Relaxed surfaces of Mo2Ir2N (P63/mmc)

Miller indices refer to the conventional cell with roughly a = 2.8 Å, c = 18.8 Å. A slab's termination, or an adsorbate's site, needn't be the most stable one. Unless it was free, the lattice is the bulk crystal's, which may come from another functional.

A (0001) slab (4 Ir, 4 Mo and 2 N atoms), relaxed in r2SCAN:
10
Lattice="2.8067 0 0 -1.4033 2.4306 0 0 0 31.0042" pbc="T T F"
Ir 1.403 0.81 7.315
Mo 0 1.62 9.39
N 1.403 0.81 10.821
Mo 0 1.62 12.225
Ir 1.403 0.81 14.332
Ir 0 1.62 16.672
Mo 1.403 0.81 18.779
N 0 1.62 20.183
Mo 1.403 0.81 21.614
Ir 0 1.62 23.689

A (0001) slab with N added as an adsorbate (28 Ir, 28 Mo and 15 N atoms), relaxed in r2SCAN with the first 35 atoms held:
71
Lattice="-1.4033 7.2919 0 -7.0166 2.4306 0 0 0 31.0042" pbc="T T F"
Ir -1.403 0.81 6.065
Ir -5.613 3.241 6.065
Ir -2.807 3.241 6.065
Ir -7.017 5.671 6.065
Ir -4.21 5.671 6.065
Ir -1.403 5.671 6.065
Ir -5.613 8.102 6.065
Mo -2.807 1.62 8.14
Mo -7.017 4.051 8.14
Mo -4.21 4.051 8.14
Mo -1.403 4.051 8.14
Mo -5.613 6.482 8.14
Mo -2.807 6.482 8.14
Mo -7.017 8.912 8.14
N -1.403 0.81 9.571
N -5.613 3.241 9.571
N -2.807 3.241 9.571
N -7.017 5.671 9.571
N -4.21 5.671 9.571
N -1.403 5.671 9.571
N -5.613 8.102 9.571
Mo -2.807 1.62 10.975
Mo -7.017 4.051 10.975
Mo -4.21 4.051 10.975
Mo -1.403 4.051 10.975
Mo -5.613 6.482 10.975
Mo -2.807 6.482 10.975
Mo -7.017 8.912 10.975
Ir -1.403 0.81 13.082
Ir -5.613 3.241 13.082
Ir -2.807 3.241 13.082
Ir -7.017 5.671 13.082
Ir -4.21 5.671 13.082
Ir -1.403 5.671 13.082
Ir -5.613 8.102 13.082
Ir -2.806 1.62 15.421
Ir -7.018 4.051 15.421
Ir -4.21 4.051 15.423
Ir -1.403 4.053 15.422
Ir -5.615 6.481 15.422
Ir -2.806 6.483 15.421
Ir -7.015 8.911 15.422
Mo -1.403 0.81 17.52
Mo -5.614 3.24 17.528
Mo -2.805 3.241 17.528
Mo -7.017 5.67 17.532
Mo -4.211 5.672 17.528
Mo -1.405 5.673 17.532
Mo -5.611 8.103 17.532
N -2.802 1.618 18.939
N -7.021 4.048 18.939
N -1.405 4.048 18.925
N -4.21 4.051 18.931
N -5.61 6.482 18.925
N -2.807 6.487 18.939
N -7.018 8.915 18.925
Mo -1.403 0.81 20.339
Mo -5.61 3.245 20.356
Mo -2.813 3.242 20.356
Mo -7.017 5.665 20.372
Mo -4.208 5.666 20.356
Mo -1.408 5.675 20.372
Mo -5.607 8.105 20.372
Ir -4.21 4.051 22.448
Ir -1.365 4.092 22.432
Ir -5.668 6.495 22.432
Ir -7 8.859 22.432
Ir -2.943 1.702 22.493
Ir -6.878 4.128 22.493
Ir -2.809 6.323 22.493
N -1.403 0.81 23.27

A (0001) slab with N added as an adsorbate (28 Ir, 28 Mo and 15 N atoms), relaxed in r2SCAN with the first 35 atoms held:
71
Lattice="-1.4033 7.2919 0 -7.0166 2.4306 0 0 0 31.0042" pbc="T T F"
Ir -1.403 0.81 6.065
Ir -5.613 3.241 6.065
Ir -2.807 3.241 6.065
Ir -7.017 5.671 6.065
Ir -4.21 5.671 6.065
Ir -1.403 5.671 6.065
Ir -5.613 8.102 6.065
Mo -2.807 1.62 8.14
Mo -7.017 4.051 8.14
Mo -4.21 4.051 8.14
Mo -1.403 4.051 8.14
Mo -5.613 6.482 8.14
Mo -2.807 6.482 8.14
Mo -7.017 8.912 8.14
N -1.403 0.81 9.571
N -5.613 3.241 9.571
N -2.807 3.241 9.571
N -7.017 5.671 9.571
N -4.21 5.671 9.571
N -1.403 5.671 9.571
N -5.613 8.102 9.571
Mo -2.807 1.62 10.975
Mo -7.017 4.051 10.975
Mo -4.21 4.051 10.975
Mo -1.403 4.051 10.975
Mo -5.613 6.482 10.975
Mo -2.807 6.482 10.975
Mo -7.017 8.912 10.975
Ir -1.403 0.81 13.082
Ir -5.613 3.241 13.082
Ir -2.807 3.241 13.082
Ir -7.017 5.671 13.082
Ir -4.21 5.671 13.082
Ir -1.403 5.671 13.082
Ir -5.613 8.102 13.082
Ir -2.806 1.62 15.423
Ir -4.208 4.05 15.423
Ir -7.017 4.052 15.423
Ir -1.404 4.051 15.423
Ir -5.616 6.48 15.423
Ir -2.807 6.484 15.423
Ir -7.017 8.912 15.42
Mo -1.402 0.814 17.529
Mo -5.615 3.243 17.525
Mo -2.804 3.238 17.529
Mo -7.02 5.671 17.529
Mo -4.21 5.671 17.525
Mo -1.404 5.669 17.525
Mo -5.611 8.103 17.525
N -4.199 4.046 18.932
N -5.623 6.475 18.932
N -2.808 6.493 18.932
N -7.017 8.912 18.918
N -2.805 1.621 18.957
N -1.404 4.05 18.957
N -7.018 4.052 18.957
Mo -1.404 0.803 20.366
Mo -5.595 3.236 20.358
Mo -2.812 3.245 20.366
Mo -7.01 5.674 20.366
Mo -4.21 5.671 20.351
Mo -1.408 5.69 20.358
Mo -5.627 8.089 20.358
Ir -4.193 4.115 22.442
Ir -5.566 6.435 22.442
Ir -2.871 6.465 22.442
Ir -7.017 8.912 22.436
Ir -2.994 1.51 22.528
Ir -6.828 3.944 22.528
Ir -1.405 4.268 22.528
N -1.403 2.431 23.06

A (0001) slab with O added as an adsorbate (28 Ir, 28 Mo, 14 N and 1 O atoms), relaxed in r2SCAN with the first 35 atoms held:
71
Lattice="-1.4033 7.2919 0 -7.0166 2.4306 0 0 0 31.0042" pbc="T T F"
Ir -1.403 0.81 6.065
Ir -5.613 3.241 6.065
Ir -2.807 3.241 6.065
Ir -7.017 5.671 6.065
Ir -4.21 5.671 6.065
Ir -1.403 5.671 6.065
Ir -5.613 8.102 6.065
Mo -2.807 1.62 8.14
Mo -7.017 4.051 8.14
Mo -4.21 4.051 8.14
Mo -1.403 4.051 8.14
Mo -5.613 6.482 8.14
Mo -2.807 6.482 8.14
Mo -7.017 8.912 8.14
N -1.403 0.81 9.571
N -5.613 3.241 9.571
N -2.807 3.241 9.571
N -7.017 5.671 9.571
N -4.21 5.671 9.571
N -1.403 5.671 9.571
N -5.613 8.102 9.571
Mo -2.807 1.62 10.975
Mo -7.017 4.051 10.975
Mo -4.21 4.051 10.975
Mo -1.403 4.051 10.975
Mo -5.613 6.482 10.975
Mo -2.807 6.482 10.975
Mo -7.017 8.912 10.975
Ir -1.403 0.81 13.082
Ir -5.613 3.241 13.082
Ir -2.807 3.241 13.082
Ir -7.017 5.671 13.082
Ir -4.21 5.671 13.082
Ir -1.403 5.671 13.082
Ir -5.613 8.102 13.082
Ir -2.807 1.62 15.42
Ir -7.017 4.052 15.42
Ir -4.21 4.051 15.422
Ir -1.403 4.053 15.42
Ir -5.615 6.481 15.42
Ir -2.806 6.482 15.42
Ir -7.015 8.912 15.42
Mo -1.403 0.81 17.518
Mo -5.614 3.241 17.53
Mo -2.806 3.241 17.53
Mo -7.019 5.672 17.532
Mo -4.21 5.672 17.53
Mo -1.402 5.673 17.532
Mo -5.613 8.1 17.532
N -2.802 1.616 18.936
N -7.022 4.05 18.936
N -1.401 4.047 18.918
N -4.21 4.051 18.936
N -5.611 6.486 18.918
N -2.805 6.488 18.936
N -7.022 8.913 18.918
Mo -1.403 0.81 20.341
Mo -2.813 3.23 20.366
Mo -5.619 3.252 20.366
Mo -7.01 5.668 20.373
Mo -4.198 5.671 20.366
Mo -1.41 5.667 20.373
Mo -5.614 8.11 20.373
Ir -4.21 4.051 22.435
Ir -1.413 4.083 22.425
Ir -5.636 6.457 22.425
Ir -6.984 8.905 22.425
Ir -2.904 1.668 22.477
Ir -6.927 4.111 22.477
Ir -2.8 6.374 22.477
O -1.403 0.81 23.58

A (0001) slab with O added as an adsorbate (28 Ir, 28 Mo, 14 N and 1 O atoms), relaxed in r2SCAN with the first 35 atoms held:
71
Lattice="-1.4033 7.2919 0 -7.0166 2.4306 0 0 0 31.0042" pbc="T T F"
Ir -1.403 0.81 6.065
Ir -5.613 3.241 6.065
Ir -2.807 3.241 6.065
Ir -7.017 5.671 6.065
Ir -4.21 5.671 6.065
Ir -1.403 5.671 6.065
Ir -5.613 8.102 6.065
Mo -2.807 1.62 8.14
Mo -7.017 4.051 8.14
Mo -4.21 4.051 8.14
Mo -1.403 4.051 8.14
Mo -5.613 6.482 8.14
Mo -2.807 6.482 8.14
Mo -7.017 8.912 8.14
N -1.403 0.81 9.571
N -5.613 3.241 9.571
N -2.807 3.241 9.571
N -7.017 5.671 9.571
N -4.21 5.671 9.571
N -1.403 5.671 9.571
N -5.613 8.102 9.571
Mo -2.807 1.62 10.975
Mo -7.017 4.051 10.975
Mo -4.21 4.051 10.975
Mo -1.403 4.051 10.975
Mo -5.613 6.482 10.975
Mo -2.807 6.482 10.975
Mo -7.017 8.912 10.975
Ir -1.403 0.81 13.082
Ir -5.613 3.241 13.082
Ir -2.807 3.241 13.082
Ir -7.017 5.671 13.082
Ir -4.21 5.671 13.082
Ir -1.403 5.671 13.082
Ir -5.613 8.102 13.082
Ir -2.807 1.62 15.422
Ir -7.016 4.05 15.423
Ir -4.21 4.051 15.422
Ir -1.403 4.051 15.422
Ir -5.613 6.482 15.422
Ir -2.806 6.482 15.423
Ir -7.017 8.913 15.423
Mo -1.405 0.812 17.531
Mo -5.611 3.242 17.531
Mo -2.807 3.241 17.532
Mo -7.016 5.67 17.53
Mo -4.21 5.673 17.53
Mo -1.404 5.669 17.531
Mo -5.615 8.102 17.53
N -2.804 1.622 18.93
N -4.21 4.048 18.93
N -7.017 4.055 18.939
N -1.406 4.053 18.93
N -5.613 6.482 18.927
N -2.81 6.479 18.939
N -7.013 8.91 18.939
Mo -1.41 0.808 20.36
Mo -5.612 3.248 20.36
Mo -2.807 3.241 20.378
Mo -7.018 5.674 20.363
Mo -4.211 5.669 20.363
Mo -1.398 5.667 20.36
Mo -5.61 8.102 20.363
Ir -2.851 1.641 22.428
Ir -7.041 3.966 22.439
Ir -1.399 4.002 22.428
Ir -4.17 4.079 22.428
Ir -5.613 6.482 22.415
Ir -2.721 6.503 22.439
Ir -7.078 8.976 22.439
O 0 0 23.923
